Relaxed point defects in GeS2 (P21/c)

Each is one defect in a periodic cell, named by the atoms that it adds and removes. Nearby atoms may have rearranged, and its site needn't be the most stable one. Unless it was free, the lattice is the bulk crystal's, which may come from another functional.

Ru in place of one Ge atom (Ge31RuS64, charge +2), loosely relaxed in r2SCAN+rVV10:
96
Lattice="6.5523 0 11.4484 6.886 0 -11.4385 0 16.1224 0" pbc="T T T"
S 7.323 5.325 -10.298
S 7.988 10.924 -9.036
Ge 5.659 4.927 -8.866
Ge 5.793 10.518 -8.929
Ge 8.008 13.031 -8.314
Ge 7.882 2.458 -8.214
S 5.676 2.827 -8.131
S 8.987 4.158 -7.246
S 8.338 0.572 -7.112
S 5.606 6.278 -7.098
S 5.012 9.874 -6.927
S 6.32 13.412 -6.905
S 3.933 2.681 -4.619
S 7.265 2.71 -4.621
S 10.663 2.682 -4.644
S 7.829 9.616 -4.256
S 5.269 15.561 -4.326
S 8.968 6.426 -4.213
S 4.696 11.955 -4.166
S 4.49 8.483 -3.378
S 11.363 8.46 -3.449
Ge 8.96 2.353 -3.251
Ge 2.281 8.131 -3.334
S 7.962 13.31 -3.281
Ge 2.236 2.443 -3.188
Ge 5.584 3.073 -3.198
Ge 5.725 13.7 -3.199
Ru 9.166 8.333 -3.039
S 5.651 5.219 -2.56
Ge 11.474 10.548 -2.609
Ge 7.855 11.215 -2.64
Ge 7.849 5.491 -2.455
Ge 4.557 10.52 -2.48
Ge 11.189 0.025 -2.355
Ge 4.445 0.053 -2.325
S 8.97 0.322 -2.34
S 2.247 0.421 -2.24
S 8.989 3.809 -1.562
S 2.216 3.96 -1.571
S 5.547 1.782 -1.396
S 12.211 1.773 -1.392
S 1.424 7.489 -1.366
S 9.538 10.299 -1.431
S 8.269 7.361 -1.259
S 4.928 14.304 -1.203
S 11.681 14.281 -1.24
S 2.87 10.845 -1.076
S 6.299 10.776 -1.115
S 10.566 5.316 1.135
S 3.851 5.357 1.133
S 8.469 1.823 1.212
S 1.795 1.861 1.218
S 7.158 5.32 1.158
S 11.929 8.628 1.397
S 5.172 8.652 1.414
S 7.871 14.35 1.381
S 1.176 14.38 1.358
S 11.156 12.149 1.542
S 4.477 12.184 1.578
S 4.462 15.726 2.232
S 11.156 15.706 2.212
Ge 2.258 16.101 2.319
Ge 8.955 16.078 2.327
Ge 2.135 5.616 2.528
Ge 8.868 5.612 2.543
S 7.815 10.901 2.462
Ge 5.478 4.942 2.585
Ge 5.622 10.524 2.557
Ge 7.704 2.447 3.223
Ge 7.842 13.016 3.158
Ge 4.469 13.711 3.191
Ge 11.167 13.682 3.153
S 5.503 2.849 3.342
S 8.892 7.659 3.427
Ge 4.342 8.022 3.398
Ge 11.099 8.011 3.389
S 2.14 7.648 3.469
S 8.838 4.127 4.186
S 8.157 0.566 4.334
S 5.44 6.307 4.345
S 4.784 9.881 4.541
S 2.749 13.448 4.582
S 6.167 13.419 4.578
S 9.486 13.427 4.591
S 7.094 2.721 6.861
S 8.411 6.289 6.941
S 5.15 15.576 7.084
S 7.751 9.863 7.172
S 4.47 12.033 7.226
S 7.824 13.333 8.113
Ge 5.627 13.713 8.201
Ge 5.399 3.094 8.26
Ge 7.606 5.612 8.919
Ge 7.821 11.26 8.904
S 5.405 5.201 8.985
S 6.12 10.949 10.346

Ru in place of one Ge atom (Ge31RuS64, charge -4), loosely relaxed in r2SCAN+rVV10:
96
Lattice="6.5523 0 11.4484 6.886 0 -11.4385 0 16.1224 0" pbc="T T T"
S 7.339 5.476 -10.304
Ge 5.705 5.049 -8.858
Ge 5.716 10.627 -8.871
S 7.93 10.925 -8.86
Ge 7.995 2.519 -8.082
S 5.789 2.963 -8.098
Ge 7.928 13.03 -8.116
S 9.201 4.205 -7.22
S 5.587 6.398 -7.088
S 8.227 0.63 -6.927
S 4.85 9.968 -6.9
S 6.15 13.394 -6.825
S 9.453 13.379 -6.565
S 8.283 6.448 -4.755
S 3.847 2.515 -4.551
S 7.413 3.031 -4.351
S 7.941 10.018 -4.319
S 5.243 15.508 -4.251
S 4.554 11.982 -4.127
S 4.568 8.415 -3.469
Ge 8.825 8.14 -3.445
S 11.062 8.356 -3.358
Ru 9.683 2.661 -3.276
Ge 2.379 7.939 -3.344
Ge 2.08 2.302 -3.172
Ge 5.567 3.027 -3.174
S 7.884 13.344 -3.115
Ge 5.672 13.648 -3.112
Ge 7.585 5.523 -2.803
S 9.283 0.645 -2.458
Ge 4.54 10.446 -2.53
Ge 7.91 11.221 -2.459
S 5.419 5.116 -2.367
Ge 11.188 10.392 -2.449
Ge 4.405 0.004 -2.254
S 2.204 0.282 -2.188
Ge 11.38 16.052 -2.11
S 9.309 4.376 -1.947
S 7.871 7.484 -1.574
S 2.302 3.772 -1.499
S 5.502 1.705 -1.348
S 1.639 7.346 -1.329
S 11.7 14.042 -1.166
S 12.633 1.474 -1.085
S 2.836 10.624 -1.101
S 6.187 10.795 -1.096
S 4.84 14.237 -1.128
S 9.513 10.733 -1.011
S 8.631 14.593 0.624
S 8.901 2.14 0.973
S 7.238 5.445 1.017
S 3.851 5.452 1.007
S 10.605 5.434 1.157
S 1.981 1.791 1.415
S 5.254 8.686 1.375
S 11.864 8.724 1.447
S 11.229 12.271 1.536
S 1.249 14.372 1.562
Ge 9.281 0.097 1.854
S 4.321 12.163 1.872
S 7.839 11.124 2.219
Ge 5.527 4.939 2.363
S 11.451 15.869 2.359
Ge 2.197 5.671 2.511
Ge 8.855 5.657 2.521
Ge 5.767 10.569 2.533
Ge 2.316 16.051 2.608
Ge 7.47 13.476 2.679
S 4.49 15.621 2.745
Ge 7.828 2.464 2.901
S 5.605 2.784 2.862
Ge 11.052 13.819 3.161
S 2.285 7.727 3.412
Ge 4.505 8.013 3.358
Ge 11.017 8.098 3.416
S 8.826 7.68 3.47
Ge 4.449 13.536 3.65
S 8.172 0.498 3.834
S 8.754 4.126 4.117
S 5.511 6.183 4.211
S 9.226 13.6 4.321
S 5.105 9.776 4.555
S 6.091 13.112 4.96
S 3.663 2.832 6.187
S 8.447 6.061 7.024
S 6.797 2.626 7.059
S 7.792 9.627 7.161
S 4.464 11.814 7.308
S 5.256 15.47 7.254
S 7.777 13.085 8.193
Ge 5.576 13.529 8.244
Ge 5.142 2.912 8.679
Ge 7.726 10.998 8.913
Ge 7.668 5.424 9.056
S 5.505 5.102 9.275
S 6.069 10.556 10.34

Ru in place of one Ge atom (Ge31RuS64, charge -3, atomic moments summing to 0.8 μB), loosely relaxed in r2SCAN+rVV10:
96
Lattice="6.5523 0 11.4484 6.886 0 -11.4385 0 16.1224 0" pbc="T T T"
Ge 5.645 10.475 -8.76
S 7.866 10.843 -8.795
Ge 5.978 5.333 -8.385
Ge 7.743 2.484 -8.22
Ge 7.945 12.979 -8.218
S 5.647 2.965 -7.928
S 8.304 0.58 -7.102
S 4.623 10.12 -6.821
S 6.257 13.466 -6.845
S 4.846 6.475 -6.433
S 3.971 2.56 -4.721
S 7.308 2.613 -4.613
S 10.672 2.751 -4.566
S 8.829 6.329 -4.29
S 7.984 9.615 -4.297
S 5.275 15.509 -4.342
S 4.626 11.98 -4.098
Ge 2.272 2.435 -3.284
Ge 5.587 3.073 -3.272
Ge 2.436 8.057 -3.293
S 4.642 8.443 -3.335
S 7.962 13.333 -3.277
Ge 8.966 2.471 -3.151
Ge 5.756 13.67 -3.168
Ru 9.206 8.278 -2.948
Ge 11.497 10.4 -2.762
Ge 7.972 11.147 -2.743
S 5.526 5.155 -2.603
Ge 7.764 5.621 -2.541
Ge 4.656 10.48 -2.451
Ge 4.439 0.04 -2.363
S 2.24 0.382 -2.356
Ge 11.261 0.09 -2.334
S 9.058 0.395 -2.281
S 5.528 1.76 -1.453
S 2.18 3.793 -1.549
S 8.829 3.887 -1.488
S 9.632 10.238 -1.48
S 12.309 1.817 -1.38
S 7.934 7.399 -1.265
S 1.604 7.473 -1.294
S 4.93 14.325 -1.191
S 11.746 14.341 -1.205
S 2.923 10.783 -1.077
S 6.391 10.865 -1.139
S 0.548 5.078 0.733
S 4.039 5.287 0.937
S 1.555 1.743 1.178
S 8.54 1.886 1.234
S 7.292 5.202 1.181
S 5.229 8.652 1.29
S 10.787 5.454 1.407
S 1.112 14.272 1.421
S 7.861 14.422 1.367
S 4.46 12.217 1.524
S 11.202 12.156 1.546
S 11.863 8.507 1.757
Ge 2.138 5.47 2.114
S 4.349 15.719 2.21
S 11.154 15.716 2.227
Ge 8.96 0.016 2.337
Ge 2.128 16.078 2.331
S 7.765 10.946 2.444
Ge 5.535 4.921 2.506
Ge 5.562 10.505 2.474
Ge 8.971 5.681 2.573
S 2.092 7.55 3.05
Ge 7.79 13.06 3.122
Ge 11.15 13.689 3.144
Ge 7.743 2.547 3.238
Ge 4.255 7.962 3.215
Ge 4.406 13.711 3.159
S 5.529 2.837 3.31
S 8.586 7.768 3.306
Ge 10.76 8.088 3.744
S 2.249 4.106 3.903
S 8.839 4.186 4.247
S 5.373 6.311 4.241
S 8.168 0.618 4.333
S 4.671 9.833 4.404
S 6.125 13.474 4.541
S 2.738 13.418 4.611
S 9.437 13.461 4.557
S 7.082 2.734 6.828
S 8.505 6.191 7.062
S 7.984 9.812 7.132
S 5.234 15.591 7.123
S 4.451 12.102 7.243
S 4.511 8.481 7.688
S 7.841 13.266 8.12
Ge 5.649 13.696 8.237
Ge 5.442 3.172 8.286
Ge 7.877 11.167 8.886
S 5.447 5.267 9.001
Ge 7.667 5.582 9.075
S 6.152 10.828 10.245

Ru in place of one Ge atom (Ge31RuS64, charge -1, atomic moments summing to 0.8 μB), loosely relaxed in r2SCAN+rVV10:
96
Lattice="6.5523 0 11.4484 6.886 0 -11.4385 0 16.1224 0" pbc="T T T"
S 7.336 5.337 -10.269
S 7.971 10.922 -9.078
Ge 5.775 10.51 -8.969
Ge 5.647 4.937 -8.864
Ge 7.993 13.016 -8.328
Ge 7.878 2.477 -8.185
S 5.669 2.827 -8.157
S 8.923 4.179 -7.176
S 8.306 0.575 -7.087
S 5.621 6.299 -7.104
S 4.989 9.885 -6.966
S 6.307 13.373 -6.911
S 3.903 2.633 -4.592
S 7.229 2.593 -4.557
S 10.624 2.732 -4.561
S 7.975 9.568 -4.333
S 5.162 15.518 -4.347
S 8.824 6.316 -4.243
S 4.617 11.953 -4.163
Ge 2.403 8.133 -3.362
S 4.615 8.438 -3.348
S 7.907 13.346 -3.34
Ge 2.197 2.458 -3.178
Ge 5.556 3.074 -3.159
Ge 5.704 13.667 -3.214
Ge 8.928 2.423 -3.14
Ru 9.198 8.296 -2.955
Ge 11.491 10.449 -2.828
Ge 7.945 11.161 -2.798
S 5.54 5.16 -2.496
Ge 7.779 5.606 -2.47
Ge 4.654 10.495 -2.484
Ge 4.384 0.024 -2.34
Ge 11.25 0.099 -2.318
S 9.042 0.36 -2.271
S 2.185 0.434 -2.23
S 2.16 3.967 -1.554
S 8.79 3.825 -1.465
S 9.622 10.238 -1.543
S 5.506 1.71 -1.391
S 12.268 1.859 -1.361
S 1.492 7.527 -1.402
S 8.01 7.379 -1.192
S 6.382 10.861 -1.168
S 4.867 14.276 -1.224
S 11.759 14.36 -1.196
S 2.926 10.795 -1.103
S 10.562 5.333 1.134
S 3.845 5.29 1.215
S 7.117 5.283 1.225
S 8.469 1.824 1.259
S 1.834 1.872 1.262
S 5.206 8.6 1.445
S 11.918 8.618 1.372
S 1.152 14.402 1.372
S 7.862 14.369 1.382
S 4.491 12.179 1.544
S 11.165 12.159 1.497
S 4.448 15.71 2.285
S 11.148 15.701 2.26
S 7.823 10.895 2.409
Ge 2.25 16.101 2.357
Ge 8.946 16.074 2.362
Ge 8.858 5.6 2.546
Ge 5.622 10.505 2.526
Ge 2.131 5.632 2.591
Ge 5.473 4.923 2.683
Ge 7.829 12.994 3.128
Ge 11.161 13.652 3.142
Ge 4.455 13.666 3.183
Ge 7.708 2.447 3.274
S 5.51 2.826 3.432
S 8.888 7.649 3.433
Ge 11.092 8.006 3.37
S 2.156 7.676 3.473
Ge 4.363 8.024 3.45
S 8.876 4.12 4.201
S 8.155 0.551 4.374
S 5.417 6.296 4.428
S 4.835 9.914 4.539
S 2.734 13.399 4.572
S 6.167 13.384 4.561
S 9.474 13.387 4.57
S 7.063 2.777 6.873
S 8.488 6.281 6.938
S 7.956 9.888 7.096
S 5.241 15.643 7.138
S 4.448 12.184 7.225
S 4.431 8.512 7.595
S 7.865 13.33 8.117
Ge 5.67 13.745 8.241
Ge 5.38 3.186 8.29
S 5.408 5.315 8.926
Ge 7.615 5.654 8.905
Ge 7.885 11.233 8.87
S 6.136 10.87 10.192

Ru in place of one Ge atom (Ge31RuS64, charge +1, atomic moments summing to 0.8 μB), loosely relaxed in r2SCAN+rVV10:
96
Lattice="6.5523 0 11.4484 6.886 0 -11.4385 0 16.1224 0" pbc="T T T"
S 7.325 5.32 -10.299
S 7.983 10.927 -9.037
Ge 5.659 4.926 -8.868
Ge 5.788 10.517 -8.931
Ge 8.005 13.034 -8.316
Ge 7.884 2.466 -8.217
S 5.679 2.828 -8.138
S 8.99 4.161 -7.248
S 8.325 0.576 -7.113
S 5.612 6.282 -7.104
S 5 9.873 -6.933
S 6.317 13.405 -6.904
S 3.939 2.681 -4.616
S 7.27 2.701 -4.616
S 10.669 2.685 -4.63
S 7.829 9.601 -4.268
S 5.269 15.554 -4.329
S 8.9 6.457 -4.23
S 4.686 11.953 -4.164
S 11.352 8.454 -3.473
S 4.493 8.481 -3.374
Ge 2.283 8.132 -3.337
S 7.954 13.308 -3.285
Ge 8.964 2.36 -3.238
Ge 2.24 2.45 -3.188
Ge 5.592 3.08 -3.196
Ge 5.724 13.693 -3.198
Ru 9.164 8.342 -3.001
Ge 7.85 11.202 -2.672
S 5.648 5.22 -2.558
Ge 11.474 10.53 -2.621
Ge 4.561 10.517 -2.476
Ge 11.189 0.025 -2.351
Ge 7.849 5.5 -2.449
Ge 4.451 0.054 -2.328
S 8.976 0.325 -2.338
S 2.255 0.427 -2.244
S 2.225 3.964 -1.569
S 8.966 3.806 -1.549
S 5.555 1.778 -1.4
S 12.226 1.764 -1.385
S 1.425 7.494 -1.37
S 9.536 10.321 -1.435
S 8.272 7.35 -1.233
S 4.924 14.304 -1.205
S 11.674 14.276 -1.24
S 2.873 10.844 -1.075
S 6.306 10.785 -1.121
S 10.568 5.324 1.135
S 3.855 5.352 1.137
S 8.489 1.824 1.216
S 1.809 1.864 1.221
S 7.158 5.311 1.162
S 5.192 8.647 1.412
S 11.936 8.627 1.396
S 1.167 14.386 1.362
S 7.866 14.354 1.385
S 11.15 12.148 1.546
S 4.486 12.188 1.573
S 4.459 15.732 2.249
S 11.155 15.706 2.227
Ge 2.256 16.104 2.323
Ge 8.954 16.078 2.331
Ge 2.136 5.623 2.529
Ge 8.867 5.609 2.543
S 7.812 10.899 2.468
Ge 5.478 4.941 2.594
Ge 5.614 10.522 2.553
Ge 7.704 2.453 3.219
Ge 7.837 13.015 3.157
Ge 4.466 13.71 3.185
Ge 11.164 13.68 3.156
S 5.504 2.841 3.321
S 2.142 7.66 3.438
S 8.89 7.656 3.427
Ge 4.344 8.012 3.389
Ge 11.096 8.007 3.384
S 8.843 4.125 4.186
S 8.148 0.568 4.333
S 5.445 6.306 4.349
S 4.779 9.875 4.533
S 2.747 13.443 4.579
S 6.163 13.422 4.576
S 9.481 13.426 4.592
S 7.095 2.723 6.866
S 8.411 6.288 6.942
S 5.155 15.575 7.089
S 7.771 9.872 7.162
S 4.48 12.028 7.22
S 7.824 13.334 8.122
Ge 5.626 13.709 8.203
Ge 5.405 3.094 8.273
Ge 7.607 5.612 8.923
Ge 7.825 11.257 8.903
S 5.412 5.2 8.996
S 6.121 10.944 10.335

W in place of one Ge atom (Ge31S64W, charge +2), loosely relaxed in r2SCAN+rVV10:
96
Lattice="6.5523 0 11.4484 6.886 0 -11.4385 0 16.1224 0" pbc="T T T"
S 7.342 5.327 -10.298
S 7.983 10.932 -9.058
Ge 5.681 4.938 -8.857
Ge 5.791 10.523 -8.927
Ge 8.005 13.038 -8.327
Ge 7.9 2.467 -8.223
S 5.699 2.841 -8.124
S 9.034 4.155 -7.259
S 8.342 0.586 -7.11
S 5.633 6.289 -7.087
S 5.018 9.886 -6.918
S 6.32 13.399 -6.906
S 3.975 2.672 -4.627
S 10.702 2.742 -4.612
S 7.297 2.812 -4.609
S 8.677 6.33 -4.387
S 7.832 9.72 -4.335
S 5.331 15.562 -4.304
S 4.671 11.981 -4.163
S 11.288 8.451 -3.589
Ge 2.302 8.116 -3.409
S 4.513 8.49 -3.425
W 9.065 8.164 -3.257
Ge 2.286 2.437 -3.183
Ge 8.986 2.414 -3.248
Ge 5.6 3.071 -3.191
S 7.966 13.268 -3.236
Ge 5.726 13.692 -3.175
Ge 11.358 10.536 -2.631
Ge 7.835 11.196 -2.56
S 5.591 5.23 -2.482
Ge 4.515 10.515 -2.507
Ge 11.148 0.034 -2.327
Ge 4.499 0.056 -2.305
S 8.937 0.399 -2.315
Ge 7.756 5.51 -2.295
S 2.303 0.42 -2.232
S 2.352 3.987 -1.592
S 9.051 3.908 -1.55
S 5.602 1.794 -1.386
S 12.202 1.758 -1.354
S 1.484 7.501 -1.419
S 9.502 10.274 -1.359
S 8.264 7.423 -1.232
S 4.953 14.308 -1.176
S 11.579 14.266 -1.224
S 6.248 10.726 -1.109
S 2.826 10.832 -1.105
S 3.873 5.373 1.142
S 8.498 1.832 1.207
S 1.823 1.867 1.217
S 7.174 5.325 1.192
S 10.578 5.341 1.162
S 5.209 8.647 1.421
S 11.927 8.624 1.415
S 1.168 14.398 1.356
S 7.866 14.354 1.388
S 11.148 12.145 1.544
S 4.478 12.177 1.574
S 4.468 15.729 2.249
S 11.164 15.706 2.219
Ge 2.267 16.106 2.322
Ge 8.964 16.08 2.322
Ge 2.151 5.634 2.529
S 7.82 10.907 2.473
Ge 5.483 4.937 2.608
Ge 8.882 5.613 2.581
Ge 5.625 10.528 2.557
Ge 7.71 2.449 3.213
Ge 7.841 13.023 3.167
Ge 4.469 13.707 3.183
Ge 11.167 13.682 3.153
S 5.509 2.835 3.318
S 2.156 7.668 3.448
Ge 4.361 8.015 3.397
Ge 11.105 8.015 3.411
S 8.9 7.659 3.472
S 8.851 4.108 4.199
S 8.159 0.566 4.324
S 5.447 6.303 4.363
S 4.796 9.878 4.54
S 2.744 13.446 4.572
S 6.158 13.414 4.584
S 9.487 13.439 4.595
S 7.121 2.693 6.894
S 8.423 6.26 6.898
S 7.811 9.867 7.091
S 5.095 15.568 7.109
S 4.364 12.025 7.223
S 7.727 13.303 8.142
Ge 5.538 13.698 8.224
Ge 5.447 3.087 8.307
Ge 7.677 5.601 8.907
Ge 7.773 11.205 8.86
S 5.487 5.181 9.062
S 6.069 10.757 10.274

W in place of one Ge atom (Ge31S64W), loosely relaxed in r2SCAN+rVV10:
96
Lattice="6.5523 0 11.4484 6.886 0 -11.4385 0 16.1224 0" pbc="T T T"
S 7.315 5.287 -10.304
S 7.976 10.922 -9.026
Ge 5.651 4.926 -8.861
Ge 5.78 10.513 -8.937
Ge 8.004 13.023 -8.294
Ge 7.877 2.47 -8.187
S 5.672 2.831 -8.118
S 8.969 4.178 -7.229
S 8.317 0.581 -7.076
S 5.63 6.298 -7.108
S 4.976 9.872 -6.946
S 6.317 13.391 -6.88
S 3.897 2.598 -4.57
S 10.604 2.673 -4.584
S 7.21 2.676 -4.51
S 8.945 6.619 -4.509
S 7.87 9.864 -4.423
S 5.174 15.523 -4.318
S 4.656 11.927 -4.163
Ge 2.347 8.111 -3.326
S 4.564 8.419 -3.316
W 9.208 8.371 -3.253
Ge 2.169 2.424 -3.182
S 7.911 13.384 -3.249
Ge 5.675 13.671 -3.192
Ge 8.926 2.372 -3.131
Ge 5.506 3.051 -3.095
Ge 7.767 5.475 -2.675
Ge 7.916 11.256 -2.679
Ge 11.514 10.546 -2.626
Ge 4.622 10.482 -2.476
S 5.49 5.114 -2.377
Ge 4.353 0.005 -2.313
Ge 11.212 0.035 -2.335
S 9.002 0.305 -2.29
S 2.156 0.401 -2.23
S 2.126 3.924 -1.55
S 8.924 3.829 -1.509
S 8.221 7.396 -1.493
S 12.245 1.782 -1.38
S 1.451 7.487 -1.369
S 9.603 10.459 -1.417
S 5.476 1.674 -1.342
S 4.82 14.242 -1.209
S 11.739 14.293 -1.225
S 2.93 10.808 -1.071
S 6.361 10.804 -1.137
S 3.851 5.292 1.126
S 10.564 5.325 1.142
S 8.498 1.824 1.235
S 7.152 5.311 1.166
S 1.808 1.853 1.255
S 5.231 8.637 1.395
S 11.923 8.629 1.383
S 1.159 14.388 1.393
S 7.874 14.358 1.387
S 11.165 12.162 1.542
S 4.498 12.188 1.572
S 4.451 15.719 2.289
S 11.161 15.705 2.259
Ge 8.958 16.078 2.348
Ge 2.25 16.098 2.364
Ge 2.137 5.603 2.511
Ge 8.857 5.597 2.548
Ge 5.627 10.513 2.539
S 7.824 10.899 2.462
Ge 5.481 4.925 2.589
Ge 7.708 2.448 3.238
Ge 7.841 13.012 3.153
Ge 4.465 13.687 3.204
Ge 11.171 13.671 3.171
S 5.509 2.834 3.347
S 2.143 7.674 3.334
S 8.886 7.644 3.439
Ge 4.348 8.008 3.362
Ge 11.088 8.002 3.373
S 8.853 4.119 4.198
S 8.146 0.56 4.35
S 5.408 6.293 4.344
S 4.785 9.868 4.513
S 2.75 13.411 4.602
S 6.175 13.41 4.582
S 9.481 13.411 4.597
S 7.043 2.742 6.86
S 8.43 6.275 6.953
S 5.197 15.592 7.109
S 7.906 9.883 7.154
S 4.548 12.063 7.22
S 4.645 8.491 7.983
S 7.887 13.335 8.126
Ge 5.687 13.724 8.217
Ge 5.357 3.12 8.279
Ge 7.583 5.614 8.923
Ge 7.891 11.252 8.906
S 5.379 5.237 8.969
S 6.183 10.97 10.327

W in place of one Ge atom (Ge31S64W, charge -2), loosely relaxed in r2SCAN+rVV10:
96
Lattice="6.5523 0 11.4484 6.886 0 -11.4385 0 16.1224 0" pbc="T T T"
S 7.32 5.321 -10.244
Ge 5.802 10.505 -8.932
S 7.992 10.932 -8.939
Ge 5.628 4.922 -8.845
Ge 7.866 2.463 -8.168
Ge 7.992 13.039 -8.239
S 5.655 2.813 -8.136
S 8.927 4.161 -7.17
S 8.288 0.57 -7.06
S 5.579 6.267 -7.074
S 4.97 9.878 -6.94
S 6.247 13.432 -6.914
S 7.193 2.515 -4.552
S 3.814 2.649 -4.595
S 10.591 2.708 -4.525
S 4.789 15.565 -4.45
S 8.733 6.22 -4.37
S 8.106 9.93 -4.312
S 4.47 11.956 -4.182
S 7.72 13.605 -3.802
Ge 5.609 13.729 -3.413
Ge 2.448 8.223 -3.262
S 4.663 8.475 -3.306
Ge 5.501 3.03 -3.188
W 9.208 8.317 -3.239
Ge 8.888 2.374 -3.114
Ge 2.144 2.474 -3.137
S 5.452 5.137 -2.568
Ge 7.673 5.57 -2.567
Ge 8.466 11.613 -2.607
Ge 4.828 10.576 -2.475
Ge 4.268 0.002 -2.364
Ge 1.473 11.376 -2.383
Ge 11.246 0.042 -2.279
S 9.037 0.358 -2.172
S 2.093 0.495 -2.112
S 8.736 3.854 -1.507
S 2.155 4.014 -1.544
S 9.996 9.618 -1.517
S 5.443 1.683 -1.426
S 8.026 7.358 -1.366
S 12.252 1.839 -1.342
S 1.502 7.545 -1.324
S 4.893 14.275 -1.324
S 6.556 11.014 -1.237
S 11.764 14.342 -1.12
S 3.113 10.779 -1.04
S 10.562 5.308 1.127
S 8.443 1.852 1.244
S 3.828 5.303 1.212
S 7.107 5.317 1.192
S 1.817 1.858 1.281
S 5.168 8.634 1.406
S 12.024 8.593 1.421
S 1.19 14.376 1.416
S 7.783 14.393 1.385
S 11.148 12.101 1.496
S 4.486 12.253 1.553
S 11.1 15.692 2.176
Ge 8.907 16.086 2.332
S 7.796 10.919 2.389
S 4.451 15.728 2.367
Ge 2.252 16.095 2.39
Ge 8.85 5.617 2.519
Ge 5.594 10.542 2.481
Ge 2.122 5.625 2.606
Ge 5.473 4.956 2.663
Ge 7.792 13.01 3.132
Ge 11.143 13.65 3.085
Ge 7.702 2.471 3.266
Ge 4.447 13.672 3.25
S 5.505 2.862 3.421
S 8.901 7.673 3.375
Ge 11.113 8.006 3.382
Ge 4.353 8.057 3.422
S 2.149 7.671 3.48
S 8.847 4.161 4.195
S 8.156 0.576 4.359
S 5.427 6.336 4.401
S 4.818 9.948 4.5
S 9.461 13.421 4.53
S 6.164 13.362 4.614
S 2.739 13.414 4.658
S 7.021 2.78 6.895
S 8.482 6.39 6.988
S 5.186 15.522 7.191
S 4.383 8.257 7.338
S 7.941 9.971 7.288
S 4.551 11.969 7.402
S 7.91 13.417 8.169
Ge 5.35 3.175 8.325
Ge 5.674 13.62 8.336
Ge 5.032 10.107 8.756
Ge 7.609 5.709 8.93
S 5.402 5.305 8.977
S 6.34 11.201 10.446

W in place of one Ge atom (Ge31S64W, charge -1, atomic moments summing to 0.9 μB), loosely relaxed in r2SCAN+rVV10:
96
Lattice="6.5523 0 11.4484 6.886 0 -11.4385 0 16.1224 0" pbc="T T T"
S 7.319 5.319 -10.257
S 7.974 10.942 -9.01
Ge 5.786 10.501 -8.932
Ge 5.634 4.924 -8.845
Ge 7.981 13.045 -8.284
Ge 7.872 2.47 -8.174
S 5.661 2.816 -8.134
S 8.936 4.169 -7.176
S 8.298 0.57 -7.077
S 5.59 6.268 -7.072
S 4.986 9.878 -6.931
S 6.249 13.421 -6.935
S 7.237 2.519 -4.573
S 3.849 2.692 -4.592
S 10.629 2.677 -4.531
S 4.787 15.607 -4.454
S 8.93 6.293 -4.294
S 8.168 9.831 -4.242
S 4.427 11.99 -4.209
S 7.674 13.629 -3.806
Ge 5.55 13.761 -3.415
Ge 2.467 8.16 -3.324
S 4.673 8.494 -3.336
Ge 5.555 3.062 -3.212
Ge 8.919 2.367 -3.131
Ge 2.18 2.479 -3.133
W 9.262 8.322 -3.039
Ge 8.312 11.648 -2.671
S 5.588 5.195 -2.643
Ge 11.599 10.307 -2.57
Ge 7.809 5.575 -2.536
Ge 4.755 10.594 -2.513
Ge 4.295 0.049 -2.359
Ge 11.221 0.033 -2.268
S 9.021 0.358 -2.165
S 2.12 0.502 -2.107
S 8.813 3.839 -1.499
S 2.205 4.008 -1.534
S 5.477 1.735 -1.434
S 1.543 7.531 -1.367
S 12.268 1.796 -1.337
S 9.782 9.91 -1.331
S 6.489 11.034 -1.267
S 4.891 14.307 -1.321
S 8.081 7.342 -1.249
S 3.026 10.797 -1.091
S 11.713 14.304 -1.126
S 10.559 5.321 1.141
S 8.434 1.846 1.239
S 3.838 5.313 1.207
S 7.113 5.298 1.205
S 1.818 1.877 1.269
S 5.172 8.639 1.394
S 11.99 8.587 1.424
S 1.179 14.396 1.387
S 7.784 14.383 1.383
S 11.134 12.097 1.493
S 4.49 12.234 1.539
S 11.1 15.691 2.165
S 4.45 15.73 2.323
Ge 8.906 16.084 2.327
S 7.792 10.909 2.415
Ge 2.252 16.109 2.366
Ge 8.849 5.612 2.539
Ge 5.592 10.534 2.492
Ge 2.121 5.622 2.589
Ge 5.47 4.946 2.667
Ge 7.79 13.009 3.134
Ge 11.137 13.654 3.076
Ge 4.443 13.682 3.214
Ge 7.697 2.464 3.262
S 5.5 2.854 3.425
S 8.895 7.665 3.409
Ge 4.346 8.045 3.398
Ge 11.105 8.001 3.399
S 2.144 7.673 3.457
S 8.852 4.141 4.199
S 8.158 0.57 4.354
S 5.432 6.345 4.392
S 4.792 9.929 4.498
S 9.46 13.426 4.528
S 2.73 13.415 4.615
S 6.146 13.378 4.598
S 7.054 2.757 6.898
S 8.516 6.314 6.963
S 7.958 9.887 7.157
S 5.152 15.516 7.182
S 4.47 11.976 7.385
S 4.655 8.371 7.784
S 7.835 13.34 8.177
Ge 5.385 3.139 8.329
Ge 5.626 13.644 8.322
Ge 7.642 5.675 8.925
Ge 7.965 11.244 8.925
S 5.436 5.265 8.989
S 6.285 10.848 10.34
